Relaxed structures from a DFT study of the reaction SiCl2(g) → SiCl2* (addition to dangling bonds; the Si atom bridges the two sites) at the two atoms of one dimer (bare Ge and bare Ge) on otherwise H-covered Si(001)-2×1

They can include metastable forms and reference structures, such as a clean host or a free molecule. Learned potentials proposed many of the starting structures, and made any amorphous part.

A slab (Cl2Ge2H46Si111), relaxed in r2SCAN+rVV10 with the first 64 atoms held:
161
Lattice="15.3748 0 0 0 15.3748 0 0 0 27.5" pbc="T T F"
H 1.922 0.789 6
H 5.766 0.789 6
H 9.609 0.789 6
H 13.453 0.789 6
H 1.922 3.055 6
H 5.766 3.055 6
H 9.609 3.055 6
H 13.453 3.055 6
H 1.922 4.633 6
H 5.766 4.633 6
H 9.609 4.633 6
H 13.453 4.633 6
H 1.922 6.899 6
H 5.766 6.899 6
H 9.609 6.899 6
H 13.453 6.899 6
H 1.922 8.476 6
H 5.766 8.476 6
H 9.609 8.476 6
H 13.453 8.476 6
H 1.922 10.742 6
H 5.766 10.742 6
H 9.609 10.742 6
H 13.453 10.742 6
H 1.922 12.32 6
H 5.766 12.32 6
H 9.609 12.32 6
H 13.453 12.32 6
H 1.922 14.586 6
H 5.766 14.586 6
H 9.609 14.586 6
H 13.453 14.586 6
Si 1.922 1.922 6.968
Si 5.766 1.922 6.968
Si 9.609 1.922 6.968
Si 13.453 1.922 6.968
Si 1.922 5.766 6.968
Si 5.766 5.766 6.968
Si 9.609 5.766 6.968
Si 13.453 5.766 6.968
Si 1.922 9.609 6.968
Si 5.766 9.609 6.968
Si 9.609 9.609 6.968
Si 13.453 9.609 6.968
Si 1.922 13.453 6.968
Si 5.766 13.453 6.968
Si 9.609 13.453 6.968
Si 13.453 13.453 6.968
Si 0 1.922 8.327
Si 3.844 1.922 8.327
Si 7.687 1.922 8.327
Si 11.531 1.922 8.327
Si 0 5.766 8.327
Si 3.844 5.766 8.327
Si 7.687 5.766 8.327
Si 11.531 5.766 8.327
Si 0 9.609 8.327
Si 3.844 9.609 8.327
Si 7.687 9.609 8.327
Si 11.531 9.609 8.327
Si 0 13.453 8.327
Si 3.844 13.453 8.327
Si 7.687 13.453 8.327
Si 11.531 13.453 8.327
Si 3.878 0 9.684
Si 7.656 0 9.683
Si 11.569 0 9.68
Si 15.345 0 9.682
Si 3.874 3.843 9.682
Si 7.659 3.845 9.686
Si 11.566 3.844 9.683
Si 15.338 3.845 9.685
Si 3.875 7.687 9.686
Si 7.656 7.687 9.685
Si 11.563 7.687 9.686
Si 15.337 7.687 9.685
Si 3.874 11.532 9.682
Si 7.659 11.53 9.686
Si 11.565 11.531 9.683
Si 15.338 11.53 9.685
Si 1.923 0 10.958
Si 9.615 0 10.95
Si 1.92 3.843 10.957
Si 9.614 3.847 10.963
Si 1.919 7.687 10.959
Si 9.607 7.687 10.963
Si 1.92 11.532 10.957
Si 9.614 11.527 10.963
Si 5.766 0 11.125
Si 13.457 0 11.121
Si 5.763 3.838 11.12
Si 13.45 3.848 11.129
Si 5.767 7.687 11.126
Si 13.45 7.687 11.131
Si 5.763 11.537 11.12
Si 13.45 11.527 11.129
Si 1.923 1.922 12.274
Si 9.62 1.919 12.267
Si 1.915 5.764 12.274
Si 9.643 5.77 12.285
Si 1.915 9.61 12.274
Si 9.642 9.604 12.285
Si 1.923 13.453 12.274
Si 9.62 13.456 12.267
Si 5.768 1.921 12.528
Si 13.454 1.92 12.521
Si 5.752 5.76 12.521
Si 13.424 5.767 12.534
Si 5.752 9.615 12.521
Si 13.424 9.608 12.534
Si 5.768 13.454 12.528
Si 13.454 13.455 12.521
Si 7.793 5.697 13.735
Si 7.793 9.677 13.736
Si 0.108 1.921 13.764
Si 3.735 1.922 13.768
Si 7.806 1.912 13.756
Si 11.429 1.922 13.763
Si 0.093 5.762 13.758
Si 3.727 5.762 13.772
Si 11.415 5.843 13.822
Si 11.415 9.532 13.821
Si 0.093 9.613 13.758
Si 3.727 9.613 13.772
Si 0.108 13.454 13.764
Si 3.735 13.453 13.768
Si 7.806 13.463 13.756
Si 11.429 13.453 13.763
Ge 8.537 7.687 14.891
Si 0.717 0 14.985
Si 3.125 0 14.987
Si 8.417 0 14.983
Si 10.825 0 14.982
Si 0.709 3.845 14.984
Si 3.118 3.84 14.99
Si 8.443 3.813 14.984
Si 10.849 3.859 14.966
Si 0.692 7.687 14.974
Si 3.098 7.688 14.977
Si 0.709 11.53 14.984
Si 3.118 11.535 14.99
Si 10.849 11.516 14.966
Si 8.442 11.561 14.984
Ge 11.109 7.688 15.444
H 0.182 0 16.379
H 3.661 0 16.381
H 7.873 -0.001 16.374
H 11.356 0 16.377
H 0.176 3.843 16.379
H 3.651 3.841 16.385
H 7.899 3.806 16.373
H 11.356 3.829 16.371
H 0.171 7.687 16.374
H 3.603 7.688 16.382
H 0.176 11.531 16.379
H 3.651 11.534 16.385
H 11.356 11.546 16.371
H 7.899 11.567 16.373
Si 6.957 7.686 16.597
Cl 6.062 6.05 17.4
Cl 6.064 9.319 17.407

A slab (Cl2Ge2H46Si111), relaxed in r2SCAN+rVV10 with the first 64 atoms held:
161
Lattice="15.3748 0 0 0 15.3748 0 0 0 27.5" pbc="T T F"
H 1.922 0.789 6
H 5.766 0.789 6
H 9.609 0.789 6
H 13.453 0.789 6
H 1.922 3.055 6
H 5.766 3.055 6
H 9.609 3.055 6
H 13.453 3.055 6
H 1.922 4.633 6
H 5.766 4.633 6
H 9.609 4.633 6
H 13.453 4.633 6
H 1.922 6.899 6
H 5.766 6.899 6
H 9.609 6.899 6
H 13.453 6.899 6
H 1.922 8.476 6
H 5.766 8.476 6
H 9.609 8.476 6
H 13.453 8.476 6
H 1.922 10.742 6
H 5.766 10.742 6
H 9.609 10.742 6
H 13.453 10.742 6
H 1.922 12.32 6
H 5.766 12.32 6
H 9.609 12.32 6
H 13.453 12.32 6
H 1.922 14.586 6
H 5.766 14.586 6
H 9.609 14.586 6
H 13.453 14.586 6
Si 1.922 1.922 6.968
Si 5.766 1.922 6.968
Si 9.609 1.922 6.968
Si 13.453 1.922 6.968
Si 1.922 5.766 6.968
Si 5.766 5.766 6.968
Si 9.609 5.766 6.968
Si 13.453 5.766 6.968
Si 1.922 9.609 6.968
Si 5.766 9.609 6.968
Si 9.609 9.609 6.968
Si 13.453 9.609 6.968
Si 1.922 13.453 6.968
Si 5.766 13.453 6.968
Si 9.609 13.453 6.968
Si 13.453 13.453 6.968
Si 0 1.922 8.327
Si 3.844 1.922 8.327
Si 7.687 1.922 8.327
Si 11.531 1.922 8.327
Si 0 5.766 8.327
Si 3.844 5.766 8.327
Si 7.687 5.766 8.327
Si 11.531 5.766 8.327
Si 0 9.609 8.327
Si 3.844 9.609 8.327
Si 7.687 9.609 8.327
Si 11.531 9.609 8.327
Si 0 13.453 8.327
Si 3.844 13.453 8.327
Si 7.687 13.453 8.327
Si 11.531 13.453 8.327
Si 3.876 0.001 9.683
Si 7.655 0 9.683
Si 11.569 0.002 9.679
Si 15.344 0 9.681
Si 3.873 3.843 9.682
Si 7.656 3.844 9.685
Si 11.563 3.842 9.682
Si 15.339 3.842 9.68
Si 3.874 7.689 9.686
Si 7.657 7.689 9.687
Si 11.561 7.689 9.689
Si 15.337 7.688 9.684
Si 3.878 11.529 9.686
Si 7.658 11.528 9.689
Si 11.565 11.53 9.684
Si 15.343 11.531 9.683
Si 9.615 0.006 10.948
Si 1.917 3.839 10.953
Si 9.61 3.844 10.959
Si 1.918 7.687 10.959
Si 9.605 7.69 10.972
Si 1.923 11.528 10.96
Si 9.611 11.526 10.967
Si 1.922 15.373 10.958
Si 5.765 0.002 11.124
Si 13.457 0.002 11.12
Si 5.763 3.839 11.122
Si 13.451 3.843 11.119
Si 5.767 7.693 11.128
Si 13.452 7.688 11.129
Si 5.768 11.528 11.133
Si 13.455 11.531 11.121
Si 1.92 1.92 12.273
Si 9.615 1.922 12.271
Si 1.907 5.76 12.267
Si 9.64 5.763 12.282
Si 1.922 9.607 12.279
Si 9.664 9.606 12.304
Si 1.923 13.451 12.274
Si 9.625 13.462 12.26
Si 5.765 1.922 12.531
Si 13.452 1.922 12.52
Si 5.737 5.767 12.518
Si 13.428 5.757 12.518
Si 13.437 9.617 12.523
Si 5.761 13.455 12.525
Si 13.456 13.456 12.517
Si 5.755 9.605 12.55
Si 7.778 5.697 13.727
Si 0.085 5.756 13.749
Si 7.806 13.481 13.736
Si 0.105 1.919 13.763
Si 3.731 1.92 13.768
Si 7.802 1.921 13.764
Si 11.426 1.927 13.764
Si 3.712 5.759 13.766
Si 11.43 5.831 13.798
Si 11.448 9.54 13.819
Si 0.095 9.611 13.753
Si 3.722 9.6 13.795
Si 7.81 9.666 13.768
Si 0.107 13.453 13.763
Si 3.733 13.451 13.771
Si 11.432 13.457 13.76
Ge 8.689 7.615 14.851
Si 0.714 -0.001 14.984
Si 8.418 0.005 14.984
Si 10.826 0.003 14.981
Si 0.704 3.844 14.981
Si 3.113 3.838 14.987
Si 8.437 3.829 14.993
Si 10.847 3.866 14.966
Si 0.674 7.681 14.966
Si 3.073 7.668 14.985
Si 0.704 11.528 14.982
Si 3.111 11.534 14.994
Si 10.862 11.52 14.968
Si 8.454 11.592 14.969
Si 3.122 15.373 14.988
Ge 11.176 7.678 15.41
H 3.657 0 16.382
H 11.357 0.001 16.376
H 0.169 3.844 16.374
H 3.65 3.847 16.38
H 7.881 3.85 16.379
H 11.358 3.84 16.371
H 3.552 7.621 16.395
H 0.142 7.679 16.361
H 0.167 11.529 16.375
H 3.636 11.546 16.393
H 7.889 11.638 16.35
H 11.358 11.559 16.377
H 0.178 15.372 16.378
H 7.872 15.364 16.373
Si 7.69 8.589 16.711
Cl 5.805 9.274 17.054
Cl 8.883 9.439 18.122
